Relaxed structures: Immm Rb2PtS2(001) on C2/m As2Te3(201)

4 cells of Rb2PtS2(001) on 2 of As2Te3(201), with [1-10] along [010]; the film is strained by +0.7% and −2.7% in the plane and +0.6% along its normal. The learned potential PET-MAD placed the film on the substrate, for up to three pairs of terminations. DFT then relaxed up to 6 Å on each side of the interface, with the rest of the substrate held and the rest of the film rigid, and the same atoms of each slab alone.

The interface (32 As, 20 Pt, 40 Rb, 40 S and 48 Te atoms), relaxed in r2SCAN+rVV10:
180
Lattice="-8.0433 0 0 -2.0108 -12.8839 0 0 0 60.48" pbc="T T F"
Te -6.025 -12.171 6.771
Te -2.004 -12.171 6.771
Te -8.037 -8.785 7.329
Te -4.016 -8.785 7.329
Te -6.038 -5.152 8.029
Te -2.016 -5.152 8.029
As -8.032 -1.547 8.074
As -4.01 -1.547 8.074
As -8.045 -11.185 8.614
As -4.023 -11.185 8.614
As -6.035 -8.048 9.209
As -2.014 -8.048 9.209
As -8.04 -4.759 9.811
As -4.018 -4.759 9.811
Te -6.021 -1.137 9.817
Te -2 -1.137 9.817
Te -6.026 -10.426 10.504
Te -2.005 -10.426 10.504
Te -8.038 -7.056 11.098
Te -4.016 -7.056 11.098
Te -6.033 -3.829 12.417
Te -2.011 -3.829 12.417
Te -8.043 -0.462 13.06
Te -4.022 -0.462 13.06
As -6.032 -6.161 13.656
As -2.011 -6.161 13.656
Te -8.043 -9.829 13.801
Te -4.022 -9.829 13.801
As -8.043 -2.903 14.338
As -4.022 -2.903 14.338
As -8.043 -12.614 14.91
As -4.022 -12.614 14.91
Te -8.043 -5.688 15.447
Te -4.022 -5.688 15.447
As -6.033 -9.356 15.592
As -2.011 -9.356 15.592
Te -6.033 -2.171 16.188
Te -2.011 -2.171 16.188
Te -6.032 -11.688 16.831
Te -2.011 -11.688 16.831
Te -8.043 -8.456 18.098
Te -4.022 -8.456 18.098
Te -6.032 -5.089 18.741
Te -2.011 -5.089 18.741
As -8.043 -10.788 19.337
As -4.022 -10.788 19.337
Te -8.043 -1.572 19.482
Te -4.022 -1.572 19.482
As -6.032 -7.53 20.019
As -2.011 -7.53 20.019
As -8.043 -4.357 20.591
As -4.022 -4.357 20.591
Te -6.032 -10.315 21.128
Te -2.011 -10.315 21.128
As -6.032 -1.099 21.273
As -2.011 -1.099 21.273
Te -8.043 -6.798 21.869
Te -4.022 -6.798 21.869
Te -6.032 -3.431 22.511
Te -2.011 -3.431 22.511
Te -8.041 -0.229 23.844
Te -4.025 -0.213 23.831
Te -8.05 -9.739 24.417
Te -3.987 -9.734 24.396
Te -6.012 -6.25 24.909
Te -2.019 -6.296 24.946
As -8.061 -2.547 25.082
As -4.019 -2.538 25.082
As -4.035 -12.168 25.669
As -8.043 -12.135 25.762
As -6.022 -8.957 26.165
As -2.01 -8.976 26.309
As -8.04 -5.671 26.605
As -3.997 -5.774 26.696
Te -6.006 -2.106 26.882
Te -2.037 -2.062 26.884
Te -2.024 -11.425 27.574
Te -6.028 -11.342 27.56
Te -7.957 -7.853 28.011
Te -4.062 -7.967 28.1
Rb -3.584 -3.864 30.229
Rb -5.05 -0.563 30.397
Rb -8.488 -10.206 30.591
Rb -1.946 -6.957 30.743
S -6.125 -3.121 32.238
Pt -8.264 -2.15 32.238
S -2.368 -1.211 32.218
S -9.64 -12.774 32.279
Pt -3.74 -11.826 32.272
S -5.873 -10.875 32.321
S -3.112 -9.562 32.33
Pt -5.248 -8.601 32.327
S -4.644 -6.32 32.343
Pt -6.784 -5.381 32.294
S -0.877 -4.395 32.26
S -7.386 -7.655 32.399
Rb -8.518 -10.224 34.239
Rb -3.497 -3.75 34.176
Rb -4.992 -0.558 34.191
Rb -1.996 -6.978 34.264
Rb -4.502 -10.213 35.323
Rb -6.001 -6.983 35.344
Rb -7.511 -3.762 35.286
Rb -0.988 -0.551 35.283
S -5.612 -12.766 37.23
Pt -7.765 -11.819 37.226
S -1.875 -10.871 37.224
S -7.121 -9.545 37.23
Pt -9.273 -8.598 37.226
S -3.384 -7.65 37.224
S -8.629 -6.324 37.23
Pt -2.738 -5.377 37.226
S -4.892 -4.429 37.224
S -2.094 -3.103 37.23
Pt -4.246 -2.156 37.226
S -6.4 -1.208 37.224
Rb -4.498 -10.205 39.124
Rb -6.006 -6.984 39.124
Rb -7.515 -3.763 39.124
Rb -0.979 -0.542 39.124
Rb -8.521 -10.206 40.255
Rb -1.986 -6.985 40.255
Rb -3.494 -3.764 40.255
Rb -5.002 -0.543 40.255
S -5.897 -10.871 42.149
S -7.405 -7.65 42.149
S -0.87 -4.429 42.149
S -2.378 -1.208 42.149
S -9.634 -12.766 42.155
Pt -3.743 -11.819 42.151
S -3.099 -9.545 42.155
Pt -5.251 -8.598 42.151
S -4.607 -6.324 42.155
Pt -6.759 -5.377 42.151
S -6.115 -3.103 42.155
Pt -8.268 -2.156 42.151
Rb -8.52 -10.205 44.049
Rb -1.985 -6.984 44.049
Rb -3.493 -3.763 44.049
Rb -5.001 -0.542 44.049
Rb -4.499 -10.206 45.18
Rb -6.007 -6.985 45.18
Rb -7.515 -3.764 45.18
Rb -0.98 -0.543 45.18
S -5.612 -12.766 47.08
Pt -7.765 -11.819 47.076
S -1.875 -10.871 47.074
S -7.121 -9.545 47.08
Pt -9.273 -8.598 47.076
S -3.384 -7.65 47.074
S -8.629 -6.324 47.08
Pt -2.738 -5.377 47.076
S -4.892 -4.429 47.074
S -2.094 -3.103 47.08
Pt -4.246 -2.156 47.076
S -6.4 -1.208 47.074
Rb -4.498 -10.205 48.997
Rb -6.006 -6.984 48.997
Rb -7.514 -3.763 48.997
Rb -0.979 -0.542 48.997
Rb -8.528 -10.204 50.06
Rb -1.992 -6.983 50.06
Rb -3.501 -3.762 50.06
Rb -5.009 -0.541 50.06
S -9.645 -12.76 52.034
Pt -3.751 -11.812 52.029
S -5.901 -10.865 52.022
S -3.109 -9.539 52.034
Pt -5.259 -8.591 52.029
S -7.409 -7.644 52.022
S -4.617 -6.318 52.034
Pt -6.767 -5.37 52.029
S -0.874 -4.423 52.022
S -6.125 -3.097 52.034
Pt -8.275 -2.15 52.029
S -2.382 -1.202 52.022
Rb -8.52 -10.195 53.724
Rb -1.984 -6.974 53.724
Rb -3.492 -3.753 53.724
Rb -5 -0.532 53.724

The strained slab of Immm Rb2PtS2(001) alone (20 Pt, 40 Rb and 40 S atoms), relaxed in r2SCAN+rVV10:
100
Lattice="-8.0433 0 0 -2.0108 -12.8839 0 0 0 38.4" pbc="T T F"
Rb -8.513 -10.197 7.661
Rb -1.98 -6.98 7.662
Rb -3.487 -3.753 7.658
Rb -4.997 -0.535 7.662
S -9.634 -12.758 9.319
Pt -3.741 -11.81 9.3
S -5.891 -10.862 9.323
S -3.098 -9.537 9.319
Pt -5.248 -8.589 9.3
S -7.399 -7.641 9.323
S -4.606 -6.315 9.318
Pt -6.757 -5.368 9.299
S -0.865 -4.42 9.321
S -6.114 -3.095 9.317
Pt -8.265 -2.147 9.298
S -2.373 -1.199 9.322
Rb -8.517 -10.201 11.297
Rb -1.979 -6.977 11.297
Rb -3.489 -3.76 11.296
Rb -4.995 -0.537 11.297
Rb -4.492 -10.203 12.337
Rb -6 -6.982 12.337
Rb -7.508 -3.761 12.336
Rb -0.973 -0.54 12.337
S -5.605 -12.762 14.278
Pt -7.757 -11.815 14.274
S -1.868 -10.868 14.273
S -7.113 -9.542 14.278
Pt -9.265 -8.594 14.274
S -3.376 -7.647 14.273
S -8.621 -6.321 14.278
Pt -2.73 -5.373 14.274
S -4.884 -4.426 14.273
S -2.086 -3.1 14.278
Pt -4.238 -2.152 14.274
S -6.392 -1.205 14.273
Rb -4.491 -10.201 16.172
Rb -5.999 -6.981 16.172
Rb -7.507 -3.76 16.172
Rb -0.972 -0.538 16.172
Rb -8.513 -10.202 17.303
Rb -1.978 -6.981 17.303
Rb -3.486 -3.76 17.303
Rb -4.994 -0.539 17.303
S -9.627 -12.762 19.203
Pt -3.736 -11.815 19.199
S -5.89 -10.868 19.198
S -3.091 -9.542 19.203
Pt -5.244 -8.594 19.199
S -7.398 -7.647 19.198
S -4.6 -6.321 19.203
Pt -6.752 -5.373 19.199
S -0.863 -4.426 19.198
S -6.108 -3.1 19.203
Pt -8.26 -2.152 19.199
S -2.371 -1.205 19.198
Rb -8.512 -10.201 21.097
Rb -1.977 -6.981 21.097
Rb -3.486 -3.76 21.097
Rb -4.994 -0.538 21.097
Rb -4.492 -10.202 22.228
Rb -6 -6.981 22.228
Rb -7.508 -3.76 22.228
Rb -0.973 -0.539 22.228
S -5.605 -12.762 24.128
Pt -7.757 -11.815 24.124
S -1.868 -10.868 24.122
S -7.113 -9.542 24.128
Pt -9.265 -8.594 24.124
S -3.376 -7.647 24.122
S -8.621 -6.321 24.128
Pt -2.73 -5.373 24.124
S -4.884 -4.426 24.122
S -2.086 -3.1 24.128
Pt -4.238 -2.152 24.124
S -6.392 -1.205 24.122
Rb -4.49 -10.201 26.045
Rb -5.998 -6.98 26.045
Rb -7.507 -3.759 26.045
Rb -0.971 -0.538 26.045
Rb -8.52 -10.2 27.108
Rb -1.985 -6.979 27.108
Rb -3.493 -3.759 27.108
Rb -5.001 -0.538 27.108
S -9.637 -12.756 29.082
Pt -3.744 -11.809 29.077
S -5.893 -10.861 29.07
S -3.102 -9.535 29.082
Pt -5.252 -8.588 29.077
S -7.401 -7.64 29.07
S -4.61 -6.314 29.082
Pt -6.76 -5.367 29.077
S -0.866 -4.419 29.07
S -6.118 -3.093 29.082
Pt -8.268 -2.146 29.077
S -2.374 -1.198 29.07
Rb -8.512 -10.191 30.772
Rb -1.977 -6.97 30.772
Rb -3.485 -3.749 30.772
Rb -4.993 -0.528 30.772
